Relaxed crystal structures

RaCu (P63/mmc), relaxed in r2SCAN+rVV10:
{"group": "P6_3/mmc", "cell": {"a": 4.486, "c": 16.902}, "sites": [["Ra", "4f", "1/3", "2/3", 0.6239], ["Cu", "2b", 0, 0, 0.25], ["Cu", "2c", "1/3", "2/3", 0.25]]}

RaAg (P63/mmc), relaxed in r2SCAN+rVV10:
{"group": "P6_3/mmc", "cell": {"a": 4.858, "c": 16.955}, "sites": [["Ra", "4f", "1/3", "2/3", 0.6216], ["Ag", "2b", 0, 0, 0.25], ["Ag", "2c", "1/3", "2/3", 0.25]]}

BaAg (P63/mmc), relaxed in r2SCAN+rVV10:
{"group": "P6_3/mmc", "cell": {"a": 4.808, "c": 16.342}, "sites": [["Ba", "4f", "1/3", "2/3", 0.622], ["Ag", "2b", 0, 0, 0.25], ["Ag", "2c", "1/3", "2/3", 0.25]]}

SrAg (P63/mmc), relaxed in r2SCAN+rVV10:
{"group": "P6_3/mmc", "cell": {"a": 4.686, "c": 15.089}, "sites": [["Sr", "4f", "1/3", "2/3", 0.6182], ["Ag", "2b", 0, 0, 0.25], ["Ag", "2c", "1/3", "2/3", 0.25]]}
